Relaxed structures from a DFT study of these cases:
- P on Si's site with added H near the interface of SiO2 on Si(001)
- P on Si's site near the interface of SiO2 on Si(001)

They can include metastable forms and reference structures, such as a clean host or a free molecule. Learned potentials proposed many of the starting structures, and made any amorphous part.

A periodic cell (H7O86PSi165, charge +1, net moment 1 μB), relaxed in r2SCAN:
259
Lattice="12.1738 0 0 0 12.1738 0 -0.3008 0.1299 29.8115" pbc="T T T"
O 0.972 8.331 0.002
O 5.976 6.077 0.1
Si 9.366 11.255 0.109
O 3.811 1.397 0.211
Si 2.466 8.955 0.4
Si 2.261 0.931 0.533
O 10.42 10.088 0.473
Si 4.488 5.558 0.633
Si 11.733 7.68 0.628
Si 7.12 10.573 0.623
Si 5.29 1.931 0.69
Si 11.91 3.917 0.722
Si 7.466 6.623 0.663
Si 9.563 3.288 0.884
O 9.89 0.302 1.02
Si 2.325 10.99 1.674
Si 3.524 7.347 1.82
Si 6.117 0.088 1.915
Si 1.117 2.444 1.942
Si 7.209 8.596 1.925
Si 10.911 9.435 1.917
Si 8.419 4.972 2.028
Si 12.107 5.872 1.98
Si 4.826 3.744 2.066
Si 9.666 1.402 2.213
Si 4.175 11.572 3.135
Si 5.331 8.019 3.233
Si 0.517 10.427 3.156
Si 2.921 3.152 3.306
Si 1.769 6.649 3.254
Si 9.043 9.103 3.326
Si 7.805 0.699 3.425
Si 11.584 1.796 3.444
Si 6.648 4.293 3.403
Si 10.251 5.563 3.381
Si 1.128 8.56 4.535
Si 3.548 1.233 4.55
Si 5.998 6.189 4.634
Si 4.753 9.816 4.617
Si 10.876 3.69 4.691
Si 2.368 4.927 4.717
Si 8.443 10.973 4.662
Si -0.047 12.121 4.713
Si 7.209 2.492 4.781
Si 9.655 7.353 4.754
Si 1.781 0.625 6.004
Si 5.333 1.85 6.008
Si 0.523 4.317 6.04
Si 4.206 5.541 6.03
Si 11.525 7.984 6.011
Si 2.933 9.169 5.962
Si 6.592 10.383 6
Si 10.262 11.576 6.038
Si 9.064 3.084 6.079
Si 7.804 6.745 6.054
Si 5.989 0.039 7.365
Si 9.674 1.244 7.4
Si 1.146 2.467 7.36
Si 4.782 3.691 7.373
Si 8.426 4.914 7.416
Si -0.074 6.147 7.382
Si 3.57 7.366 7.368
Si 7.197 8.571 7.395
Si 10.877 9.772 7.405
Si 2.361 10.983 7.366
Si 7.821 0.653 8.728
Si 11.503 1.878 8.745
Si 2.963 3.089 8.726
Si 10.272 5.534 8.745
Si 1.754 6.738 8.732
Si 9.032 9.17 8.748
Si 0.529 10.423 8.737
Si 4.173 11.598 8.73
Si 6.595 4.284 8.764
Si 5.387 7.947 8.764
Si -0.068 0.072 10.118
Si 3.574 1.266 10.085
Si 7.241 2.47 10.114
Si 10.908 3.713 10.117
Si 2.377 4.91 10.095
Si 5.976 6.104 10.146
Si 9.604 7.324 10.104
Si 1.118 8.569 10.058
Si 4.797 9.792 10.092
Si 8.43 11.01 10.093
Si 5.403 1.851 11.447
Si 11.441 7.994 11.395
Si 2.937 9.194 11.394
Si 10.251 11.655 11.443
Si 1.758 0.698 11.476
Si 9.073 3.112 11.468
Si 0.597 4.294 11.482
Si 4.151 5.478 11.536
Si 7.812 6.684 11.512
Si 6.609 10.401 11.461
Si -0.092 6.164 12.727
Si 9.687 1.312 12.831
Si 3.531 7.402 12.792
Si 7.156 8.54 12.791
Si 10.802 9.797 12.757
Si 2.339 10.993 12.758
Si 6.01 12.226 12.833
Si 1.205 2.502 12.923
Si 4.831 3.627 12.876
Si 8.472 4.873 12.919
P 1.603 7.016 13.971
Si 8.966 9.206 14.116
Si 0.473 10.414 14.052
Si 4.171 11.497 14.127
Si 7.843 0.747 14.175
Si 11.504 1.925 14.223
Si 10.382 5.532 14.204
Si 5.349 7.944 14.204
Si 3.116 2.887 14.317
Si 6.617 4.211 14.294
H 2.247 5.722 15.089
Si 9.705 7.413 15.426
Si 5.988 6.127 15.511
Si 1.043 8.623 15.471
Si 8.383 11.065 15.452
Si -0.094 12.194 15.454
Si 4.814 9.764 15.573
Si 3.63 0.992 15.655
Si 10.968 3.733 15.651
Si 7.18 2.384 15.774
Si 2.742 4.491 15.952
Si 7.953 6.591 16.671
Si 10.297 11.424 16.741
Si 11.258 8.434 16.848
Si 2.867 9.277 16.784
Si 6.471 10.927 16.813
Si 1.792 12.207 16.847
Si 8.926 3.56 16.91
Si 5.564 1.039 17.035
Si 0.716 4.208 17.036
O 8.325 5.071 17.144
Si 4.515 5.43 17.196
O 10.793 9.939 17.232
O 2.263 10.703 17.308
O 0.53 5.715 17.629
H 10.045 0.1 17.934
H 5.246 4.356 17.929
O 7.845 7.617 17.932
O 3.067 8.275 18.073
O 6.926 10.16 18.201
O 1.322 0.665 18.269
O 0.863 3.224 18.325
O 11.43 7.796 18.332
O 9.279 3.103 18.44
Si 4.181 7.247 18.687
Si 11.804 6.315 18.837
Si 7.038 8.674 18.846
O 10.466 5.432 18.978
O 5.528 8.108 18.965
Si 1.565 2.006 19.126
Si 4.594 1.35 19.227
O 3.179 2.201 19.237
Si 9.735 4.138 19.618
O 4.304 12.018 19.799
O 5.604 2.14 20.214
O 0.485 6.357 20.183
O 3.736 6.718 20.172
O 7.832 8.796 20.239
O 8.459 4.661 20.435
O 0.811 1.865 20.546
O 10.812 3.385 20.52
H 2.135 10.987 20.614
O 6.099 5.724 20.794
O 7.994 1.451 21.056
O 8.718 11.131 21.139
Si 3.466 11.378 21.067
O 10.583 0.849 21.162
Si 11.548 2.154 21.239
H 2.456 7.959 21.171
Si 4.739 6.348 21.421
Si 6.561 2.03 21.519
Si 7.311 4.932 21.521
Si 8.13 9.687 21.563
Si 9.097 0.43 21.662
Si 0.568 6.942 21.687
O 4.231 10.088 21.674
O 1.752 8.03 21.824
O 6.769 3.522 22.108
O 11.342 7.651 22.051
O 3.367 0.348 22.209
O 5.096 7.696 22.218
O 4.036 5.23 22.341
O 6.735 9.824 22.352
O 9.21 9.017 22.533
O 5.877 1.082 22.649
O 0.779 5.657 22.647
Si 5.247 9.258 22.609
O 11.777 2.621 22.766
O 7.804 5.851 22.759
Si 4.349 1.133 23.22
O 3.906 2.681 23.177
O 9.975 4.556 23.21
Si 10.417 8.228 23.232
O 9.002 0.549 23.274
Si 3.886 4.224 23.603
Si 10.999 3.5 23.883
Si 8.972 5.647 23.865
O 9.775 7.023 24.113
Si 1.077 5.298 24.189
O 11.308 9.146 24.229
O 4.97 9.429 24.201
O 2.462 4.499 24.298
O 11.277 0.229 24.465
Si 9.83 0.933 24.601
O 4.25 0.445 24.688
O 5.051 4.498 24.699
O 10.086 2.518 24.78
O -0.089 4.318 24.756
O 1.137 6.665 25.03
O 1.691 11.999 24.956
O 4.809 7.044 25.133
O 8.384 5.115 25.263
Si 5.432 8.5 25.455
O 7.06 8.49 25.596
Si 0.214 12.159 25.602
Si 11.182 9.38 25.838
Si 3.081 12.274 25.758
O 9.038 0.438 25.894
Si 4.949 5.616 25.87
O 9.585 9.431 26.082
O -0.242 10.753 26.305
Si 1.114 7.375 26.48
O 2.259 8.52 26.502
O 0.307 1.323 26.557
O 11.86 8.136 26.643
Si 8.072 9.26 26.61
O 2.905 1.395 26.727
Si 7.751 5.068 26.742
O 3.305 11.003 26.724
O 3.675 5.255 26.775
O 6.283 5.743 26.762
O 7.445 10.74 26.824
O 4.817 8.969 26.883
O 7.459 3.542 27.172
Si 8.261 12.089 27.186
Si 3.321 9.478 27.252
Si 1.551 1.931 27.448
O 1.746 3.55 27.613
O 1.378 6.208 27.593
O 7.252 1.026 27.766
Si 2.471 5.008 27.812
O 8.738 5.859 27.761
O 8.177 8.461 28.01
Si 7.277 2.513 28.395
O 9.32 11.734 28.358
Si 8.743 7.145 28.782
O 3.021 9.387 28.843
O 1.264 1.214 28.878
H -0.16 4.291 29.127
O 5.885 2.624 29.235
H 6.03 10.485 29.193
O 8.553 2.792 29.344
O 3.152 5.156 29.28
O 10.271 7.417 29.321

A periodic cell (H7O86PSi165, charge +2), relaxed in r2SCAN:
259
Lattice="12.1738 0 0 0 12.1738 0 -0.3008 0.1299 29.8115" pbc="T T T"
O 0.971 8.331 0.003
O 5.971 6.073 0.103
Si 9.358 11.254 0.103
O 3.804 1.391 0.217
Si 2.464 8.956 0.403
Si 2.253 0.929 0.531
O 10.407 10.082 0.467
Si 4.483 5.556 0.637
Si 11.732 7.679 0.625
Si 7.111 10.57 0.616
Si 5.284 1.924 0.693
Si 11.901 3.911 0.723
Si 7.46 6.62 0.662
Si 9.554 3.282 0.883
O 9.882 0.291 1.029
Si 2.315 10.988 1.675
Si 3.515 7.343 1.822
Si 6.107 0.08 1.915
Si 1.105 2.437 1.943
Si 7.198 8.594 1.921
Si 10.9 9.433 1.911
Si 8.408 4.965 2.027
Si 12.098 5.869 1.978
Si 4.817 3.738 2.068
Si 9.654 1.396 2.215
Si 4.166 11.564 3.137
Si 5.321 8.014 3.232
Si 0.505 10.423 3.152
Si 2.91 3.144 3.306
Si 1.759 6.643 3.252
Si 9.031 9.098 3.321
Si 7.794 0.692 3.427
Si 11.573 1.789 3.446
Si 6.638 4.286 3.405
Si 10.24 5.558 3.377
Si 1.112 8.553 4.529
Si 3.534 1.222 4.551
Si 5.982 6.182 4.632
Si 4.742 9.807 4.619
Si 10.862 3.684 4.688
Si 2.353 4.919 4.715
Si 9.639 7.346 4.749
Si 8.43 10.965 4.661
Si 12.113 12.111 4.713
Si 7.192 2.482 4.784
Si 1.767 0.611 6.005
Si 5.316 1.833 6.013
Si 0.507 4.308 6.037
Si 4.19 5.531 6.027
Si 7.787 6.739 6.049
Si 11.509 7.976 6.005
Si 2.916 9.159 5.957
Si 6.582 10.371 6.003
Si 10.248 11.562 6.038
Si 9.05 3.075 6.073
Si 9.654 1.231 7.392
Si 1.125 2.455 7.355
Si 4.761 3.678 7.369
Si 8.408 4.906 7.404
Si 12.081 6.139 7.376
Si 3.551 7.357 7.362
Si 7.189 8.56 7.4
Si 10.86 9.758 7.407
Si 2.342 10.967 7.367
Si 5.968 12.192 7.374
Si 7.806 0.635 8.724
Si 11.481 1.861 8.737
Si 2.941 3.073 8.722
Si 10.251 5.527 8.735
Si 1.734 6.73 8.728
Si 0.512 10.402 8.74
Si 4.15 11.567 8.742
Si 6.578 4.271 8.75
Si 5.367 7.941 8.754
Si 9.024 9.149 8.764
Si -0.101 0.052 10.11
Si 3.545 1.245 10.079
Si 7.219 2.457 10.099
Si 10.872 3.701 10.095
Si 2.351 4.899 10.084
Si 5.965 6.1 10.12
Si 9.607 7.3 10.124
Si 1.098 8.552 10.069
Si 4.766 9.757 10.115
Si 8.41 10.995 10.096
Si 5.382 1.828 11.427
Si 11.448 7.958 11.435
Si 2.904 9.15 11.433
Si 10.232 11.627 11.45
Si 1.729 0.655 11.465
Si 9.045 3.099 11.455
Si 0.559 4.277 11.456
Si 4.14 5.477 11.501
Si 7.785 6.679 11.502
Si 6.584 10.395 11.462
Si 9.655 1.296 12.813
Si 4.818 3.632 12.819
Si -0.103 6.106 12.766
Si 3.515 7.345 12.823
Si 7.145 8.54 12.785
Si 10.787 9.768 12.771
Si 2.314 10.969 12.774
Si 5.979 12.222 12.832
Si 1.14 2.476 12.876
Si 8.428 4.863 12.9
Si 8.946 9.189 14.13
Si 0.472 10.322 14.072
Si 4.123 11.559 14.14
Si 7.815 0.743 14.163
Si 11.466 1.887 14.214
Si 3.068 2.942 14.227
Si 10.322 5.513 14.204
P 1.674 6.723 14.165
Si 5.321 7.993 14.189
Si 6.575 4.192 14.274
Si 2.205 4.8 15.351
Si 5.989 6.155 15.447
Si 8.359 11.066 15.442
Si -0.124 12.145 15.435
Si 9.681 7.397 15.455
Si 1.045 8.528 15.533
Si 10.825 3.685 15.636
Si 4.778 9.805 15.58
Si 3.565 1.079 15.675
Si 7.116 2.368 15.761
H 3.08 5.545 16.576
Si 7.915 6.593 16.691
Si 10.266 11.419 16.739
Si 2.846 9.314 16.813
Si 6.454 10.946 16.805
Si 1.736 12.244 16.835
Si 8.815 3.543 16.926
Si 0.547 4.287 16.926
Si 11.234 8.424 16.883
Si 5.521 1.045 17.034
O 8.21 5.055 17.162
Si 4.567 5.687 17.21
O 10.767 9.934 17.224
O 2.229 10.746 17.282
O 0.439 5.746 17.625
H 4.702 4.313 17.759
H 10.027 0.103 17.928
O 7.738 7.613 17.942
O 1.085 3.274 18.066
O 3.063 8.386 18.158
O 6.946 10.2 18.191
O 1.274 0.703 18.258
O 9.198 3.101 18.449
O 11.376 7.823 18.385
Si 4.188 7.41 18.804
O 10.368 5.453 18.919
Si 11.718 6.325 18.859
Si 7.054 8.737 18.881
Si 1.59 2.073 19.043
O 5.524 8.25 19.113
Si 4.601 1.339 19.242
O 3.198 2.198 19.225
Si 9.653 4.168 19.604
O 4.306 12.011 19.81
O 5.619 2.139 20.206
O 0.396 6.304 20.201
O 3.707 6.777 20.221
O 7.921 8.842 20.223
O 0.781 2.048 20.433
O 8.389 4.698 20.421
O 10.764 3.462 20.494
H 2.122 11.016 20.623
O 6.05 5.746 20.804
O 10.6 0.917 21.125
O 8.008 1.498 21.065
O 8.746 11.178 21.125
Si 3.454 11.394 21.087
Si 11.536 2.243 21.197
H 2.407 7.969 21.18
Si 6.562 2.045 21.526
Si 7.265 4.956 21.535
Si 4.714 6.378 21.471
Si 8.155 9.739 21.563
Si 9.124 0.477 21.651
Si 0.51 6.948 21.688
O 4.2 10.099 21.705
O 1.644 8.093 21.751
O 6.735 3.541 22.114
O 11.274 7.628 22.061
O 3.365 0.379 22.21
O 5.093 7.723 22.255
O 6.725 9.862 22.289
O 4.002 5.258 22.371
O 5.878 1.088 22.646
O 9.204 9.08 22.57
Si 5.253 9.292 22.621
O 11.778 2.694 22.724
O 0.802 5.691 22.657
O 7.769 5.873 22.765
Si 4.354 1.15 23.23
O 3.918 2.699 23.185
O 9.952 4.592 23.203
O 9.033 0.57 23.261
Si 10.39 8.245 23.256
Si 3.873 4.236 23.629
Si 10.989 3.54 23.865
Si 8.939 5.668 23.874
O 9.722 7.053 24.132
Si 1.076 5.32 24.202
O 11.318 9.139 24.237
O 5.014 9.468 24.215
O 2.443 4.489 24.316
O 11.301 0.254 24.453
Si 9.852 0.951 24.596
O 4.26 0.457 24.693
O -0.111 4.357 24.75
O 5.042 4.525 24.713
O 10.095 2.54 24.756
O 1.151 6.683 25.045
O 1.708 12.009 24.958
O 4.812 7.073 25.134
O 8.355 5.114 25.262
Si 5.45 8.522 25.468
O 7.076 8.493 25.607
Si 0.228 12.175 25.598
Si 3.092 0.112 25.768
Si 11.194 9.392 25.845
O 9.06 0.453 25.887
Si 4.941 5.647 25.881
O 9.598 9.442 26.09
O -0.235 10.77 26.298
Si 1.123 7.391 26.497
O 2.273 8.53 26.515
O 0.316 1.338 26.551
Si 8.086 9.272 26.618
O 2.914 1.408 26.733
Si 7.735 5.083 26.748
O 11.872 8.154 26.658
O 3.315 11.015 26.736
O 3.662 5.291 26.778
O 6.273 5.769 26.775
O 7.458 10.755 26.812
O 4.832 8.987 26.894
O 7.44 3.561 27.184
Si 8.272 12.104 27.175
Si 3.334 9.49 27.264
Si 1.556 1.943 27.449
O 1.745 3.563 27.61
O 1.371 6.221 27.611
O 7.254 1.038 27.745
Si 2.465 5.02 27.819
O 8.735 5.876 27.753
O 8.184 8.481 28.023
Si 7.27 2.516 28.394
O 9.319 11.749 28.357
Si 8.743 7.153 28.782
O 1.261 1.225 28.877
O 3.029 9.395 28.855
H -0.167 4.28 29.128
O 5.881 2.613 29.241
H 6.017 10.483 29.189
O 8.549 2.787 29.343
O 3.149 5.153 29.285
O 10.271 7.414 29.321

A periodic cell (H7O86PSi165), relaxed in r2SCAN:
259
Lattice="12.1738 0 0 0 12.1738 0 -0.3008 0.1299 29.8115" pbc="T T T"
O 0.955 8.332 -0.002
O 5.953 6.074 0.094
Si 9.34 11.258 0.1
O 3.788 1.393 0.204
Si 2.447 8.96 0.4
Si 2.236 0.931 0.526
O 10.39 10.087 0.462
Si 4.466 5.557 0.635
Si 11.717 7.683 0.631
Si 7.093 10.573 0.612
Si 5.267 1.925 0.688
Si 11.883 3.913 0.72
Si 7.441 6.622 0.662
Si 9.537 3.284 0.882
O 9.862 0.299 1.019
Si 2.295 10.991 1.671
Si 3.497 7.344 1.817
Si 6.087 0.081 1.912
Si 1.087 2.437 1.939
Si 7.178 8.595 1.918
Si 10.882 9.438 1.91
Si 8.387 4.964 2.023
Si 12.079 5.869 1.977
Si 4.798 3.738 2.062
Si 9.635 1.398 2.214
Si 4.144 11.565 3.134
Si 5.301 8.014 3.23
Si 0.485 10.424 3.152
Si 2.891 3.144 3.304
Si 1.74 6.643 3.251
Si 9.012 9.096 3.317
Si 7.774 0.691 3.424
Si 11.553 1.788 3.443
Si 6.617 4.284 3.403
Si 10.218 5.554 3.376
Si 1.089 8.551 4.529
Si 3.513 1.223 4.551
Si 5.96 6.18 4.63
Si 4.717 9.807 4.615
Si 10.839 3.68 4.689
Si 2.331 4.918 4.713
Si 9.614 7.342 4.746
Si 8.408 10.962 4.658
Si 12.091 12.112 4.714
Si 7.168 2.479 4.782
Si 1.745 0.61 6.006
Si 5.294 1.832 6.015
Si 0.484 4.307 6.038
Si 4.168 5.528 6.028
Si 7.763 6.735 6.048
Si 11.483 7.97 6.003
Si 2.894 9.156 5.957
Si 6.556 10.369 5.998
Si 10.224 11.559 6.037
Si 9.024 3.07 6.075
Si 9.625 1.224 7.396
Si 1.102 2.454 7.357
Si 4.736 3.675 7.372
Si 8.38 4.902 7.406
Si 12.056 6.136 7.379
Si 3.526 7.353 7.364
Si 7.155 8.558 7.394
Si 10.832 9.751 7.4
Si 2.319 10.964 7.366
Si 5.944 12.188 7.372
Si 7.776 0.63 8.733
Si 11.453 1.86 8.734
Si 2.916 3.071 8.727
Si 10.221 5.523 8.735
Si 1.711 6.723 8.732
Si 0.484 10.392 8.73
Si 4.13 11.561 8.742
Si 6.551 4.27 8.757
Si 5.342 7.933 8.76
Si 8.988 9.147 8.752
Si 3.523 1.237 10.078
Si 7.188 2.454 10.107
Si 10.848 3.699 10.097
Si 2.326 4.894 10.095
Si 5.927 6.091 10.136
Si 9.564 7.306 10.111
Si 1.073 8.55 10.067
Si 4.736 9.75 10.119
Si 8.376 10.982 10.103
Si 12.052 12.216 10.092
Si 1.698 0.648 11.449
Si 5.349 1.838 11.438
Si 11.407 7.95 11.408
Si 2.884 9.129 11.44
Si 10.209 11.629 11.435
Si 9.017 3.103 11.458
Si 0.527 4.272 11.459
Si 4.11 5.464 11.528
Si 7.756 6.671 11.507
Si 6.552 10.371 11.479
Si 12.043 6.126 12.746
Si 10.767 9.769 12.744
Si 9.64 1.296 12.806
Si 7.09 8.506 12.816
Si 2.292 10.964 12.758
Si 5.954 12.22 12.826
Si 1.147 2.46 12.86
Si 4.747 3.607 12.862
Si 8.394 4.86 12.914
Si 3.441 7.322 12.854
Si 8.928 9.189 14.101
Si 0.454 10.308 14.059
Si 4.098 11.565 14.134
Si 7.796 0.751 14.151
Si 11.466 1.893 14.184
Si 10.311 5.506 14.186
P 1.619 6.657 14.15
Si 5.268 7.917 14.236
Si 2.947 3.053 14.274
Si 6.53 4.206 14.286
Si 9.698 7.42 15.418
Si 8.351 11.067 15.416
Si -0.118 12.149 15.402
Si 2.577 5.039 15.523
Si 1.057 8.496 15.482
Si 3.539 1.117 15.631
Si 10.938 3.706 15.619
Si 5.923 6.1 15.551
Si 4.764 9.797 15.554
Si 7.139 2.394 15.753
Si 7.923 6.615 16.628
Si 10.273 11.418 16.698
Si 0.748 4.357 16.815
Si 11.261 8.43 16.845
Si 2.844 9.278 16.785
Si 6.442 10.946 16.775
Si 1.751 12.223 16.809
Si 8.904 3.567 16.867
Si 5.51 1.055 16.988
O 8.368 5.101 17.066
O 10.775 9.939 17.194
O 2.221 10.715 17.268
Si 4.938 5.479 17.571
O 0.393 5.74 17.599
H 4.079 4.272 17.67
H 10.023 0.1 17.888
O 7.739 7.62 17.911
O 1.144 3.293 18.003
O 3.096 8.324 18.103
O 1.282 0.7 18.228
O 6.946 10.207 18.165
O 9.213 3.14 18.422
H 6.133 5.124 18.395
O 11.385 7.839 18.359
Si 11.715 6.335 18.828
Si 4.227 7.355 18.775
Si 7.044 8.736 18.846
Si 1.593 2.092 18.98
O 10.342 5.515 18.988
O 5.52 8.281 19.132
Si 4.612 1.345 19.203
O 3.195 2.171 19.242
Si 9.631 4.199 19.588
O 4.35 12.018 19.812
O 5.622 2.151 20.185
O 0.408 6.321 20.174
O 7.919 8.855 20.197
O 3.701 6.846 20.254
O 0.754 2.079 20.367
O 8.35 4.693 20.415
O 10.711 3.477 20.512
H 2.149 11.016 20.594
O 6.039 5.79 20.87
O 10.598 0.923 21.118
O 8.003 1.506 21.066
H 2.407 7.962 21.142
O 8.748 11.182 21.121
Si 3.473 11.415 21.065
Si 11.528 2.26 21.154
Si 6.552 2.057 21.504
Si 7.25 4.964 21.542
Si 4.69 6.426 21.489
Si 8.156 9.736 21.534
Si 9.122 0.484 21.635
Si 0.526 6.945 21.657
O 1.667 8.08 21.75
O 4.212 10.143 21.738
O 6.716 3.546 22.119
O 11.295 7.625 22.061
O 3.344 0.404 22.19
O 5.076 7.748 22.315
O 6.743 9.861 22.298
O 3.974 5.293 22.383
O 9.211 9.073 22.543
O 5.865 1.099 22.629
O 0.808 5.685 22.637
Si 5.262 9.318 22.633
O 11.793 2.692 22.694
O 7.778 5.863 22.781
Si 4.34 1.165 23.204
O 3.911 2.716 23.186
O 9.968 4.596 23.197
Si 10.395 8.244 23.235
O 9.029 0.569 23.251
Si 3.87 4.256 23.62
Si 11.007 3.534 23.835
Si 8.956 5.667 23.871
O 9.731 7.058 24.128
Si 1.078 5.324 24.18
O 11.307 9.15 24.228
O 5.03 9.504 24.236
O 2.448 4.503 24.332
O 11.297 0.244 24.443
Si 9.853 0.953 24.577
O 4.249 0.468 24.672
O 10.113 2.538 24.736
O -0.098 4.35 24.733
O 5.045 4.542 24.704
O 1.702 12.007 24.947
O 1.14 6.69 25.024
O 4.797 7.093 25.146
O 8.386 5.113 25.269
Si 5.448 8.538 25.473
O 7.075 8.491 25.617
Si 0.224 12.173 25.587
Si 3.089 0.115 25.748
Si 11.191 9.393 25.835
O 9.065 0.465 25.88
Si 4.943 5.66 25.872
O 9.598 9.443 26.097
O -0.236 10.77 26.294
O 0.313 1.338 26.539
Si 1.123 7.393 26.477
O 2.275 8.53 26.501
O 11.873 8.157 26.647
Si 8.084 9.277 26.619
O 2.908 1.406 26.722
Si 7.74 5.09 26.742
O 3.311 11.018 26.719
O 3.677 5.288 26.784
O 6.283 5.785 26.756
O 7.459 10.762 26.799
O 4.831 8.997 26.904
O 7.428 3.573 27.184
Si 8.27 12.113 27.163
Si 3.327 9.496 27.257
Si 1.552 1.942 27.439
O 1.744 3.563 27.597
O 1.373 6.22 27.587
O 7.247 1.047 27.724
Si 2.465 5.02 27.808
O 8.729 5.884 27.757
O 8.176 8.492 28.028
Si 7.258 2.52 28.388
O 9.307 11.756 28.353
Si 8.728 7.161 28.788
O 3.006 9.404 28.845
O 1.251 1.226 28.865
H -0.187 4.281 29.123
O 5.866 2.608 29.23
H 6.006 10.488 29.179
O 8.536 2.785 29.337
O 3.132 5.154 29.281
O 10.258 7.421 29.32
